Relaxed structures from a DFT study of these cases:
- the reaction Hf(OCH3)3* + F* + CH3OH(g) → Hf(OCH3)4* + HF(g) at a top Hf atom (originally bonded to already come out onto the surface, 6.3 Å from its site, and has 6 F) on fluorinated monoclinic HfO2(-111), with 18.3 F per nm²
- the reaction Hf(OCH3)4* → Hf vacancy + Hf(OCH3)4(g) at a top Hf atom (originally bonded to already come out onto the surface, 6.3 Å from its site, and has 6 F) on fluorinated monoclinic HfO2(-111), with 18.3 F per nm²
- the reaction Hf* + 4 F* → Hf vacancy + HfF4(g) at a top Hf atom (originally bonded to already come out onto the surface, 6.3 Å from its site, and has 6 F) on fluorinated monoclinic HfO2(-111), with 18.3 F per nm²
- the reaction Hf* + 4 F* + 4 CH3OH(g) → Hf vacancy + Hf(OCH3)4(g) + 4 HF(g) at a top Hf atom (originally bonded to already come out onto the surface, 6.3 Å from its site, and has 6 F) on fluorinated monoclinic HfO2(-111), with 18.3 F per nm²
- the reaction Hf(OCH3)3* + F* + Si(CH3)3(OCH3)(g) → Hf(OCH3)4* + SiF(CH3)3(g) at a top Hf atom (originally bonded to already come out onto the surface, 6.3 Å from its site, and has 6 F) on fluorinated monoclinic HfO2(-111), with 18.3 F per nm²
- the reaction Hf* + 4 F* + 4 Si(CH3)3(OCH3)(g) → Hf vacancy + Hf(OCH3)4(g) + 4 SiF(CH3)3(g) at a top Hf atom (originally bonded to already come out onto the surface, 6.3 Å from its site, and has 6 F) on fluorinated monoclinic HfO2(-111), with 18.3 F per nm²
- a top Hf atom (originally bonded to already come out onto the surface, 6.3 Å from its site, and has 6 F) carrying 3 OCH3 (the surface has 3 F fewer) on fluorinated monoclinic HfO2(-111), with 18.3 F per nm²
- a top Hf atom (originally bonded to already come out onto the surface, 6.3 Å from its site, and has 6 F) carrying 4 OCH3 (the surface has 4 F fewer) on fluorinated monoclinic HfO2(-111), with 18.3 F per nm²

They can include metastable forms and reference structures, such as a clean host or a free molecule. Learned potentials proposed many of the starting structures, and made any amorphous part.

A slab (C4F44H12Hf36O52), relaxed in r2SCAN+rVV10 with the first 48 atoms held:
148
Lattice="11.8704 0 0 -4.9449 11.0328 0 0 0 30" pbc="T T F"
F 9.338 1.95 6.002
F 3.736 5.632 6
F -1.868 9.308 6
F 6.496 1.331 6.55
F 0.893 5.012 6.549
F 7.156 8.689 6.55
F 2.478 2.904 6.79
F 8.741 6.584 6.793
F 3.136 10.257 6.793
F -0.059 2.375 6.91
F 6.208 6.051 6.912
F 0.603 9.726 6.913
F 7.902 3.656 7.112
F 2.297 7.333 7.113
F -3.308 11.009 7.113
F 10.588 0.273 7.436
F 4.982 3.952 7.436
F -0.624 7.63 7.437
O 4.238 0.622 7.831
Hf 9.644 2.478 7.787
O -1.368 4.301 7.831
Hf 4.039 6.155 7.787
O 4.898 7.978 7.832
Hf -1.566 9.832 7.787
Hf 6.326 0.195 8.047
Hf 0.721 3.875 8.045
Hf 6.986 7.552 8.046
Hf 3.796 2.488 8.232
Hf -1.809 6.166 8.234
Hf 4.457 9.844 8.233
F 8.348 0.873 8.5
F 2.743 4.551 8.499
F -2.862 8.229 8.502
Hf 0.484 0.349 8.714
Hf 6.749 4.027 8.713
Hf 1.143 7.705 8.713
F 1.806 2.053 8.871
O 5.873 2.157 8.941
F 8.072 5.729 8.873
O 0.267 5.835 8.941
F 2.467 9.407 8.875
O 6.533 9.512 8.942
O -0.677 2.062 9.205
O 5.588 5.74 9.205
O -0.017 9.419 9.206
O 8.494 3.226 9.455
O 2.889 6.904 9.455
O -2.716 10.583 9.456
O 3.815 2.925 10.167
O -1.793 6.582 10.168
O 4.468 10.262 10.17
O 6.603 0.213 10.491
O 1 3.88 10.486
O 7.266 7.544 10.491
O 0.211 0.248 10.818
O 6.482 3.934 10.821
O 0.868 7.605 10.815
Hf 5.493 1.984 11.099
Hf -0.084 5.64 11.078
Hf 6.151 9.332 11.101
O 4.2 0.42 11.243
Hf -0.297 2.31 11.316
O -1.392 4.096 11.277
Hf 5.979 5.986 11.328
O 4.872 7.77 11.262
Hf 0.367 9.675 11.301
O 9.618 1.691 11.528
Hf 8.538 3.487 11.515
Hf 2.928 7.155 11.511
Hf -2.677 10.834 11.496
O 4.033 5.366 11.559
O -1.579 9.028 11.564
Hf 8.364 0.119 11.711
Hf 2.753 3.796 11.725
Hf -2.866 7.45 11.699
O 1.765 1.849 11.967
O 8.034 5.513 12.032
O 2.406 9.213 11.981
O 1.642 5.582 12.347
O -3.972 9.248 12.338
O 7.24 1.923 12.351
O 4.424 2.843 12.639
O -1.174 6.494 12.615
O 5.122 10.234 12.637
O -0.295 2.514 13.366
O 6.047 6.285 13.386
O 0.423 10.03 13.353
O 3.312 7.447 13.583
O -2.352 11.02 13.597
O 8.865 3.692 13.667
O 3.051 10.975 13.841
O 2.338 3.624 13.868
O -3.209 7.282 13.855
F 0.821 7.452 13.875
Hf 1.418 1.761 14.08
F 6.348 3.743 14.101
Hf 2.14 9.136 14.088
F -4.785 11.02 14.143
Hf 7.765 5.398 14.182
F -0.116 4.866 14.364
F 6.148 8.688 14.424
F 5.494 1.365 14.484
Hf -1.149 6.936 14.532
Hf -3.555 9.263 14.549
Hf 7.623 1.956 14.584
Hf 4.337 3.327 14.623
Hf 5.064 10.67 14.646
Hf 1.921 5.632 14.7
O 9.624 1.536 14.945
O 3.973 5.251 14.853
O -1.524 8.834 14.897
Hf 4.855 7.047 15.029
Hf -0.74 10.707 15.052
F 3.195 1.749 15.32
Hf -1.418 3.353 15.289
F 3.858 9.18 15.388
O -2.331 5.553 15.534
F 0.992 9.526 15.696
O 0.399 2.224 15.771
F 6.602 5.894 15.75
F 2.655 7.14 15.858
F -2.847 10.653 15.901
O 8.147 3.434 15.959
F 0.218 6.576 15.98
F 7.306 0.901 16.164
F 7.858 8.386 16.183
F 1.828 4.537 16.266
F 5.951 10.51 16.347
F 5.119 3.182 16.369
C -2.456 6.204 16.85
H -2.204 7.267 16.767
F 4.462 0.116 16.876
F 5.052 7.436 16.872
H 1.731 1.332 17.1
C 0.826 1.927 17.124
O -1.263 3.632 17.168
H 8.381 6.155 17.175
C 7.84 3.294 17.366
H 6.795 3.038 17.489
H -1.766 5.724 17.524
H 0.042 1.351 17.61
H 1.022 2.861 17.636
H 8.46 2.511 17.798
H 8.043 4.238 17.864
C -1.096 3.743 18.555
H -0.198 4.325 18.779
H -0.997 2.756 19.013
H 9.913 4.239 19.012

A slab (C4F44H12Hf36O52), relaxed in r2SCAN+rVV10 with the first 48 atoms held:
148
Lattice="11.8704 0 0 -4.9449 11.0328 0 0 0 30" pbc="T T F"
F 9.338 1.95 6.002
F 3.736 5.632 6
F -1.868 9.308 6
F 6.496 1.331 6.55
F 0.893 5.012 6.549
F 7.156 8.689 6.55
F 2.478 2.904 6.79
F 8.741 6.584 6.793
F 3.136 10.257 6.793
F -0.059 2.375 6.91
F 6.208 6.051 6.912
F 0.603 9.726 6.913
F 7.902 3.656 7.112
F 2.297 7.333 7.113
F -3.308 11.009 7.113
F 10.588 0.273 7.436
F 4.982 3.952 7.436
F -0.624 7.63 7.437
O 4.238 0.622 7.831
Hf 9.644 2.478 7.787
O -1.368 4.301 7.831
Hf 4.039 6.155 7.787
O 4.898 7.978 7.832
Hf -1.566 9.832 7.787
Hf 6.326 0.195 8.047
Hf 0.721 3.875 8.045
Hf 6.986 7.552 8.046
Hf 3.796 2.488 8.232
Hf -1.809 6.166 8.234
Hf 4.457 9.844 8.233
F 8.348 0.873 8.5
F 2.743 4.551 8.499
F -2.862 8.229 8.502
Hf 0.484 0.349 8.714
Hf 6.749 4.027 8.713
Hf 1.143 7.705 8.713
F 1.806 2.053 8.871
O 5.873 2.157 8.941
F 8.072 5.729 8.873
O 0.267 5.835 8.941
F 2.467 9.407 8.875
O 6.533 9.512 8.942
O -0.677 2.062 9.205
O 5.588 5.74 9.205
O -0.017 9.419 9.206
O 8.494 3.226 9.455
O 2.889 6.904 9.455
O -2.716 10.583 9.456
O 3.815 2.925 10.167
O -1.792 6.582 10.168
O 4.468 10.262 10.17
O 6.603 0.213 10.492
O 1 3.88 10.486
O 7.266 7.545 10.491
O 0.211 0.248 10.818
O 6.482 3.934 10.821
O 0.868 7.604 10.815
Hf 5.493 1.984 11.099
Hf -0.083 5.64 11.078
Hf 6.151 9.332 11.102
O 4.2 0.421 11.243
Hf -0.297 2.31 11.316
O -1.392 4.096 11.276
Hf 5.979 5.986 11.328
O 4.872 7.77 11.263
Hf 0.366 9.676 11.301
O 9.618 1.691 11.528
Hf 8.538 3.487 11.514
Hf 2.928 7.155 11.511
Hf -2.677 10.834 11.496
O 4.033 5.366 11.558
O -1.579 9.028 11.564
Hf 8.364 0.119 11.712
Hf 2.753 3.796 11.725
Hf -2.866 7.451 11.699
O 1.765 1.849 11.967
O 8.034 5.513 12.031
O 2.406 9.212 11.981
O 1.643 5.582 12.347
O -3.972 9.248 12.338
O 7.24 1.923 12.351
O 4.425 2.844 12.64
O -1.173 6.494 12.615
O 5.122 10.234 12.638
O -0.296 2.513 13.367
O 6.047 6.283 13.386
O 0.423 10.028 13.352
O 3.311 7.446 13.584
O -2.353 11.021 13.598
O 8.865 3.692 13.666
O 3.051 10.976 13.842
O 2.338 3.623 13.868
O -3.209 7.282 13.854
F 0.822 7.451 13.875
Hf 1.417 1.762 14.08
F 6.349 3.741 14.104
Hf 2.14 9.136 14.086
F -4.784 11.018 14.147
Hf 7.766 5.398 14.181
F -0.116 4.865 14.364
F 6.146 8.687 14.423
F 5.493 1.363 14.483
Hf -1.148 6.935 14.531
Hf -3.554 9.262 14.547
Hf 7.623 1.956 14.585
Hf 4.337 3.325 14.624
Hf 5.063 10.669 14.648
Hf 1.922 5.631 14.701
O 9.623 1.534 14.946
O 3.974 5.248 14.853
O -1.523 8.833 14.895
Hf 4.855 7.046 15.03
Hf -0.74 10.706 15.054
F 3.193 1.749 15.324
Hf -1.419 3.353 15.289
F 3.855 9.179 15.389
O -2.332 5.555 15.533
F 6.603 5.894 15.75
F 0.992 9.525 15.696
O 0.396 2.22 15.771
F 2.658 7.135 15.861
F -2.841 10.648 15.903
O 8.155 3.434 15.96
F 0.219 6.574 15.98
F 7.302 0.904 16.165
F 7.856 8.389 16.181
F 1.829 4.533 16.266
F 5.125 3.178 16.368
F 5.948 10.509 16.35
C -2.458 6.208 16.847
H -2.204 7.269 16.764
F 4.464 0.115 16.878
F 5.052 7.434 16.873
H 1.71 1.305 17.101
C 0.818 1.919 17.125
O -1.256 3.64 17.168
H 8.378 6.16 17.17
C 7.851 3.297 17.367
H 6.798 3.081 17.493
H -1.77 5.727 17.524
H 0.023 1.361 17.613
H 1.034 2.85 17.634
H 8.442 2.487 17.791
H 8.095 4.229 17.869
C -1.073 3.766 18.551
H -0.178 4.36 18.758
H -0.959 2.785 19.018
H 9.936 4.257 19.014

A slab (C4F44H12Hf36O52), relaxed in r2SCAN+rVV10 with the first 48 atoms held:
148
Lattice="11.8704 0 0 -4.9449 11.0328 0 0 0 30" pbc="T T F"
F 9.338 1.95 6.002
F 3.736 5.632 6
F -1.868 9.308 6
F 6.496 1.331 6.55
F 0.893 5.012 6.549
F 7.156 8.689 6.55
F 2.478 2.904 6.79
F 8.741 6.584 6.793
F 3.136 10.257 6.793
F -0.059 2.375 6.91
F 6.208 6.051 6.912
F 0.603 9.726 6.913
F 7.902 3.656 7.112
F 2.297 7.333 7.113
F -3.308 11.009 7.113
F 10.588 0.273 7.436
F 4.982 3.952 7.436
F -0.624 7.63 7.437
O 4.238 0.622 7.831
Hf 9.644 2.478 7.787
O -1.368 4.301 7.831
Hf 4.039 6.155 7.787
O 4.898 7.978 7.832
Hf -1.566 9.832 7.787
Hf 6.326 0.195 8.047
Hf 0.721 3.875 8.045
Hf 6.986 7.552 8.046
Hf 3.796 2.488 8.232
Hf -1.809 6.166 8.234
Hf 4.457 9.844 8.233
F 8.348 0.873 8.5
F 2.743 4.551 8.499
F -2.862 8.229 8.502
Hf 0.484 0.349 8.714
Hf 6.749 4.027 8.713
Hf 1.143 7.705 8.713
F 1.806 2.053 8.871
O 5.873 2.157 8.941
F 8.072 5.729 8.873
O 0.267 5.835 8.941
F 2.467 9.407 8.875
O 6.533 9.512 8.942
O -0.677 2.062 9.205
O 5.588 5.74 9.205
O -0.017 9.419 9.206
O 8.494 3.226 9.455
O 2.889 6.904 9.455
O -2.716 10.583 9.456
O 3.811 2.907 10.191
O -1.771 6.605 10.159
O 4.465 10.271 10.17
O 6.594 0.204 10.487
O 1.016 3.869 10.525
O 7.263 7.568 10.457
O 0.223 0.262 10.811
O 6.484 3.931 10.83
O 0.87 7.604 10.818
Hf 5.497 1.992 11.133
Hf -0.078 5.633 11.109
Hf 6.131 9.338 11.086
O 4.873 7.767 11.234
O 4.212 0.422 11.323
Hf -0.284 2.311 11.305
O -1.404 4.105 11.271
Hf 5.974 5.992 11.284
Hf 0.388 9.668 11.298
O 9.609 1.686 11.526
Hf 8.535 3.477 11.532
O 4.035 5.357 11.526
Hf 2.927 7.142 11.511
Hf -2.67 10.853 11.479
O -1.572 9.056 11.593
Hf 8.357 0.114 11.73
Hf -2.852 7.46 11.655
Hf 2.779 3.784 11.78
O 1.859 1.807 12.016
O 8.03 5.578 11.971
O 2.412 9.206 11.995
O -3.984 9.274 12.298
O 7.206 1.869 12.37
O 1.669 5.586 12.353
O -1.197 6.52 12.613
O 4.49 2.89 12.732
O 5.123 10.186 12.658
O -0.249 2.497 13.275
O 5.98 6.238 13.359
O 0.463 10.006 13.359
O 8.545 3.696 13.595
O 3.375 7.473 13.555
O -3.239 7.307 13.835
O -2.422 10.926 13.776
O 2.322 3.618 13.945
F 0.796 7.47 13.905
O 3.068 10.966 13.869
Hf 1.295 1.835 14.135
Hf 7.716 5.438 14.088
Hf 2.177 9.091 14.12
F -4.815 11.021 14.2
F -0.07 5.002 14.303
Hf -3.502 9.26 14.407
F 5.547 1.376 14.648
Hf 7.718 1.997 14.621
F 6.334 3.775 14.618
Hf -1.183 6.836 14.575
F 6.257 8.703 14.673
Hf 5.044 10.729 14.658
O 9.704 1.623 14.781
Hf 4.292 3.31 14.763
Hf 1.834 5.613 14.774
O 3.938 5.258 14.919
O -1.538 8.802 14.933
Hf 4.833 7.032 15.015
Hf -0.659 10.67 14.983
F 3.187 1.626 15.305
F 3.933 9.157 15.407
F -2.516 5.614 15.465
F 6.717 6.175 15.714
F 1.051 9.637 15.73
F 2.521 7.273 15.767
O 0.491 1.979 16.019
F 0.142 6.609 16.056
F 7.491 0.836 16.199
F -3.767 9.705 16.249
O 8.404 3.184 16.272
F 1.83 4.546 16.35
O 10.448 0.044 16.619
F 4.78 3.127 16.61
Hf 10.287 2.307 16.753
F 4.86 7.245 16.91
F -0.988 10.767 16.851
H 6.857 4.271 17.148
H 1.632 0.762 17.283
C 1.155 1.74 17.284
O -0.936 3.999 17.334
C 7.654 3.593 17.441
H 1.872 2.535 17.478
H 5.881 9.225 17.484
C 5.569 10.224 17.776
H 7.228 2.718 17.932
H 0.419 1.753 18.102
H 8.335 4.107 18.121
H 4.585 10.185 18.242
H 0.488 5.079 18.345
H -1.137 5.782 18.33
C -0.577 4.844 18.395
F 9.749 1.799 18.516
H 6.288 10.631 18.485
H -0.802 4.365 19.354

A slab (C4F44H12Hf36O52), relaxed in r2SCAN+rVV10 with the first 48 atoms held:
148
Lattice="11.8704 0 0 -4.9449 11.0328 0 0 0 30" pbc="T T F"
F 9.338 1.95 6.002
F 3.736 5.632 6
F -1.868 9.308 6
F 6.496 1.331 6.55
F 0.893 5.012 6.549
F 7.156 8.689 6.55
F 2.478 2.904 6.79
F 8.741 6.584 6.793
F 3.136 10.257 6.793
F -0.059 2.375 6.91
F 6.208 6.051 6.912
F 0.603 9.726 6.913
F 7.902 3.656 7.112
F 2.297 7.333 7.113
F -3.308 11.009 7.113
F 10.588 0.273 7.436
F 4.982 3.952 7.436
F -0.624 7.63 7.437
O 4.238 0.622 7.831
Hf 9.644 2.478 7.787
O -1.368 4.301 7.831
Hf 4.039 6.155 7.787
O 4.898 7.978 7.832
Hf -1.566 9.832 7.787
Hf 6.326 0.195 8.047
Hf 0.721 3.875 8.045
Hf 6.986 7.552 8.046
Hf 3.796 2.488 8.232
Hf -1.809 6.166 8.234
Hf 4.457 9.844 8.233
F 8.348 0.873 8.5
F 2.743 4.551 8.499
F -2.862 8.229 8.502
Hf 0.484 0.349 8.714
Hf 6.749 4.027 8.713
Hf 1.143 7.705 8.713
F 1.806 2.053 8.871
O 5.873 2.157 8.941
F 8.072 5.729 8.873
O 0.267 5.835 8.941
F 2.467 9.407 8.875
O 6.533 9.512 8.942
O -0.677 2.062 9.205
O 5.588 5.74 9.205
O -0.017 9.419 9.206
O 8.494 3.226 9.455
O 2.889 6.904 9.455
O -2.716 10.583 9.456
O 3.795 2.901 10.183
O -1.785 6.59 10.174
O 4.478 10.302 10.167
O 6.604 0.186 10.493
O 1.012 3.872 10.517
O 7.267 7.565 10.491
O 0.217 0.272 10.805
O 6.477 3.941 10.816
O 0.88 7.617 10.822
Hf 5.482 1.981 11.111
Hf -0.11 5.65 11.103
Hf 6.157 9.342 11.105
O 4.857 7.786 11.205
O 4.202 0.416 11.253
Hf -0.275 2.307 11.256
O -1.383 4.078 11.265
Hf 5.975 5.999 11.286
Hf 0.376 9.681 11.326
Hf 8.541 3.494 11.513
Hf 2.938 7.172 11.474
Hf -2.675 10.851 11.52
O 9.668 1.689 11.626
O 4.017 5.37 11.557
O -1.564 9.04 11.58
Hf 8.372 0.1 11.736
Hf -2.853 7.476 11.724
Hf 2.793 3.757 11.788
O 8.029 5.543 11.975
O 2.436 9.214 12.036
O 1.728 1.845 12.084
O 7.234 1.891 12.286
O 1.633 5.6 12.344
O -3.966 9.293 12.316
O 5.094 10.17 12.646
O 4.478 2.843 12.685
O -1.188 6.451 12.659
O 6.007 6.356 13.31
F -0.184 2.677 13.354
O 0.464 10.036 13.383
O 8.701 3.666 13.584
O 3.267 7.355 13.575
O -2.282 11.013 13.608
O -3.213 7.363 13.844
O 8.038 0.02 13.944
O 2.398 3.687 13.919
F 0.699 7.472 14.003
Hf 7.665 5.391 14.067
Hf 2.144 9.121 14.147
Hf 1.455 1.701 14.242
O 0.187 0.133 14.291
Hf 7.672 2.113 14.435
Hf 2.096 5.738 14.443
O 6.44 3.796 14.524
F 6.245 8.768 14.507
F 5.623 1.357 14.638
Hf -1.288 6.91 14.632
Hf -3.527 9.387 14.558
Hf 5.18 10.773 14.643
F 0.02 5.079 14.667
F 9.741 1.697 14.802
Hf 4.492 3.407 14.767
O 4.049 5.351 14.91
Hf 4.951 7.132 15.032
O -1.467 8.851 14.968
Hf -0.689 10.733 15.099
F 3.301 1.734 15.245
F 3.983 9.112 15.238
F 9.283 5.488 15.38
F 6.71 6.226 15.698
F 2.289 7.391 15.736
F 1.139 9.768 15.76
F -2.776 10.794 15.918
O 0.672 2.513 16.029
F 8.008 8.53 16.245
F 7.632 1.869 16.322
F 1.907 4.909 16.29
F 5.544 10.623 16.52
O -0.506 6.483 16.555
F 4.701 3.257 16.657
F 4.457 0.098 16.95
Hf -0.097 4.394 16.872
F 4.778 7.273 16.909
H 0.401 0.75 17.142
C 0.818 1.744 17.269
O 10.091 3.74 17.439
H 1.871 1.695 17.548
H -1.774 7.777 17.602
H -0.044 8.226 17.587
C -0.751 7.398 17.655
H 0.255 2.234 18.069
H 8.168 3.785 18.163
H 9.026 2.254 18.376
C 9.137 3.339 18.395
O 0.656 4.641 18.599
H -0.608 6.867 18.595
H 2.148 6.075 18.743
H 2.679 4.398 18.946
C 1.873 5.103 19.161
H 9.458 3.662 19.39
H 1.753 5.195 20.241

A slab (C4F44H12Hf36O52), relaxed in r2SCAN+rVV10 with the first 48 atoms held:
148
Lattice="11.8704 0 0 -4.9449 11.0328 0 0 0 30" pbc="T T F"
F 9.338 1.95 6.002
F 3.736 5.632 6
F -1.868 9.308 6
F 6.496 1.331 6.55
F 0.893 5.012 6.549
F 7.156 8.689 6.55
F 2.478 2.904 6.79
F 8.741 6.584 6.793
F 3.136 10.257 6.793
F -0.059 2.375 6.91
F 6.208 6.051 6.912
F 0.603 9.726 6.913
F 7.902 3.656 7.112
F 2.297 7.333 7.113
F -3.308 11.009 7.113
F 10.588 0.273 7.436
F 4.982 3.952 7.436
F -0.624 7.63 7.437
O 4.238 0.622 7.831
Hf 9.644 2.478 7.787
O -1.368 4.301 7.831
Hf 4.039 6.155 7.787
O 4.898 7.978 7.832
Hf -1.566 9.832 7.787
Hf 6.326 0.195 8.047
Hf 0.721 3.875 8.045
Hf 6.986 7.552 8.046
Hf 3.796 2.488 8.232
Hf -1.809 6.166 8.234
Hf 4.457 9.844 8.233
F 8.348 0.873 8.5
F 2.743 4.551 8.499
F -2.862 8.229 8.502
Hf 0.484 0.349 8.714
Hf 6.749 4.027 8.713
Hf 1.143 7.705 8.713
F 1.806 2.053 8.871
O 5.873 2.157 8.941
F 8.072 5.729 8.873
O 0.267 5.835 8.941
F 2.467 9.407 8.875
O 6.533 9.512 8.942
O -0.677 2.062 9.205
O 5.588 5.74 9.205
O -0.017 9.419 9.206
O 8.494 3.226 9.455
O 2.889 6.904 9.455
O -2.716 10.583 9.456
O 3.791 2.905 10.186
O -1.782 6.589 10.175
O 4.479 10.306 10.162
O 6.603 0.185 10.489
O 1.015 3.873 10.523
O 7.263 7.563 10.482
O 0.217 0.275 10.804
O 6.477 3.943 10.814
O 0.881 7.615 10.824
Hf 5.477 1.986 11.106
Hf -0.101 5.65 11.113
Hf 6.153 9.338 11.098
O 4.852 7.783 11.205
O 4.206 0.416 11.254
Hf -0.271 2.306 11.265
O -1.381 4.08 11.267
Hf 5.971 6 11.278
Hf 0.377 9.677 11.32
Hf 8.544 3.498 11.508
Hf 2.93 7.16 11.487
Hf -2.676 10.854 11.512
O 9.672 1.689 11.636
O 4.016 5.368 11.558
O -1.562 9.041 11.573
Hf 8.368 0.101 11.725
Hf -2.852 7.479 11.714
Hf 2.783 3.767 11.804
O 8.03 5.548 11.968
O 2.436 9.209 12.038
O 1.739 1.847 12.09
O 7.233 1.897 12.278
O -3.963 9.289 12.295
O 1.626 5.598 12.369
O 5.073 10.154 12.63
O 4.479 2.849 12.685
O -1.178 6.467 12.668
O 6.002 6.358 13.305
F -0.159 2.71 13.354
O 0.464 10.011 13.382
O 8.705 3.672 13.575
O 3.264 7.347 13.591
O -2.261 11.001 13.592
O -3.218 7.375 13.837
O 8.038 0.031 13.926
O 2.413 3.694 13.945
O 0.167 0.147 14.146
Hf 7.666 5.394 14.054
F 0.705 7.466 14.094
Hf 2.16 9.125 14.15
Hf 1.461 1.682 14.249
Hf 7.675 2.117 14.42
O 6.446 3.801 14.512
Hf 2.101 5.726 14.548
F 6.251 8.778 14.469
Hf -3.549 9.41 14.533
F 5.628 1.354 14.615
Hf -1.304 6.944 14.632
Hf 5.188 10.8 14.605
F 0.015 5.073 14.688
F 9.741 1.716 14.788
Hf 4.5 3.411 14.752
O 4.066 5.359 14.971
Hf 4.962 7.155 15.009
O -1.499 8.884 14.986
Hf -0.684 10.741 15.063
F 3.324 1.731 15.231
F 4.007 9.152 15.226
F 9.288 5.483 15.355
F 6.717 6.226 15.685
F 2.37 7.438 15.769
F 1.153 9.809 15.753
F -2.933 10.922 15.849
O 0.641 2.516 15.997
F 8.002 8.561 16.226
F 7.614 1.826 16.3
O 1.868 4.957 16.468
F 5.672 10.659 16.457
F 4.741 3.207 16.639
O -0.599 6.481 16.567
Hf -0.2 4.38 16.801
F 4.342 0.002 16.942
F 4.885 7.394 16.888
C 0.902 1.898 17.292
O 10.019 3.583 17.29
H 3.732 5.359 17.309
H 0.382 0.945 17.357
H 1.974 1.776 17.447
C 2.693 5.302 17.61
H -0.4 8.298 17.556
C -0.946 7.362 17.671
H -2.02 7.558 17.664
H 2.373 6.263 18.01
H 0.516 2.536 18.102
H 8.183 3.482 18.209
H 9.169 2.018 18.319
C 9.2 3.108 18.337
H 2.58 4.527 18.364
F 0.2 4.73 18.636
H -0.661 6.881 18.603
H 9.6 3.454 19.295

A slab (C4F44H12Hf36O52), relaxed in r2SCAN+rVV10 with the first 48 atoms held:
148
Lattice="11.8704 0 0 -4.9449 11.0328 0 0 0 30" pbc="T T F"
F 9.338 1.95 6.002
F 3.736 5.632 6
F -1.868 9.308 6
F 6.496 1.331 6.55
F 0.893 5.012 6.549
F 7.156 8.689 6.55
F 2.478 2.904 6.79
F 8.741 6.584 6.793
F 3.136 10.257 6.793
F -0.059 2.375 6.91
F 6.208 6.051 6.912
F 0.603 9.726 6.913
F 7.902 3.656 7.112
F 2.297 7.333 7.113
F -3.308 11.009 7.113
F 10.588 0.273 7.436
F 4.982 3.952 7.436
F -0.624 7.63 7.437
O 4.238 0.622 7.831
Hf 9.644 2.478 7.787
O -1.368 4.301 7.831
Hf 4.039 6.155 7.787
O 4.898 7.978 7.832
Hf -1.566 9.832 7.787
Hf 6.326 0.195 8.047
Hf 0.721 3.875 8.045
Hf 6.986 7.552 8.046
Hf 3.796 2.488 8.232
Hf -1.809 6.166 8.234
Hf 4.457 9.844 8.233
F 8.348 0.873 8.5
F 2.743 4.551 8.499
F -2.862 8.229 8.502
Hf 0.484 0.349 8.714
Hf 6.749 4.027 8.713
Hf 1.143 7.705 8.713
F 1.806 2.053 8.871
O 5.873 2.157 8.941
F 8.072 5.729 8.873
O 0.267 5.835 8.941
F 2.467 9.407 8.875
O 6.533 9.512 8.942
O -0.677 2.062 9.205
O 5.588 5.74 9.205
O -0.017 9.419 9.206
O 8.494 3.226 9.455
O 2.889 6.904 9.455
O -2.716 10.583 9.456
O 3.79 2.903 10.185
O -1.783 6.59 10.177
O 4.482 10.307 10.161
O 6.603 0.185 10.488
O 1.015 3.87 10.529
O 7.265 7.565 10.484
O 0.22 0.275 10.804
O 6.478 3.945 10.814
O 0.88 7.615 10.824
Hf 5.478 1.986 11.106
Hf -0.106 5.652 11.117
Hf 6.153 9.338 11.1
O 4.852 7.782 11.201
O 4.207 0.416 11.259
Hf -0.272 2.305 11.265
O -1.382 4.081 11.262
Hf 5.973 6.002 11.278
Hf 0.379 9.678 11.319
Hf 8.544 3.501 11.509
Hf 2.93 7.162 11.485
Hf -2.674 10.846 11.511
O 9.671 1.69 11.634
O 4.016 5.37 11.559
O -1.561 9.04 11.57
Hf 8.369 0.101 11.723
Hf -2.852 7.481 11.722
Hf 2.786 3.77 11.802
O 8.03 5.553 11.971
O 2.435 9.211 12.034
O 1.748 1.835 12.101
O 7.234 1.898 12.278
O -3.963 9.29 12.301
O 1.625 5.602 12.367
O 5.069 10.144 12.629
O 4.482 2.854 12.681
O -1.179 6.474 12.676
F -0.157 2.712 13.335
O 6.006 6.368 13.304
O 0.463 10.006 13.382
O 8.707 3.679 13.574
O 3.26 7.352 13.589
O -2.257 10.994 13.6
O -3.213 7.384 13.847
O 8.037 0.029 13.918
O 2.411 3.688 13.933
O 0.156 0.166 14.12
Hf 7.669 5.399 14.058
F 0.701 7.473 14.106
Hf 2.161 9.128 14.145
Hf 1.472 1.673 14.229
Hf 7.673 2.119 14.413
O 6.448 3.803 14.507
Hf 2.092 5.723 14.537
F 6.257 8.785 14.487
F 5.619 1.355 14.592
Hf -1.305 6.949 14.646
Hf -3.552 9.426 14.557
Hf 5.185 10.804 14.605
Hf 4.501 3.413 14.748
F 0.002 5.095 14.689
F 9.736 1.718 14.778
O 4.064 5.36 14.955
Hf 4.958 7.156 15.003
O -1.5 8.894 15.01
Hf -0.676 10.747 15.065
F 3.322 1.739 15.236
F 4.004 9.15 15.227
F 9.288 5.491 15.36
F 6.714 6.229 15.684
F 2.367 7.419 15.777
F 1.164 9.819 15.753
F 0.598 2.601 15.864
F -3 10.984 15.851
F 8.025 8.561 16.245
F 7.569 1.755 16.279
O 1.865 4.913 16.428
F 5.674 10.667 16.449
F 4.772 3.213 16.63
O -0.612 6.463 16.611
Hf -0.221 4.364 16.828
F 4.878 7.383 16.886
F -0.621 11.005 16.945
O 9.983 3.469 17.127
H 3.698 5.461 17.263
C 2.688 5.223 17.574
H -0.123 8.219 17.61
C -0.825 7.39 17.705
H -1.848 7.77 17.679
H 9.435 1.672 17.975
H 2.269 6.082 18.1
C 9.378 2.742 18.179
H 2.718 4.351 18.224
H 8.328 3.022 18.265
H -0.655 6.871 18.647
O 0.215 4.361 18.655
H 9.895 2.958 19.12
C 0.56 4.382 20.012
H 1.258 5.198 20.214
H 1.033 3.437 20.289
H -0.335 4.52 20.624
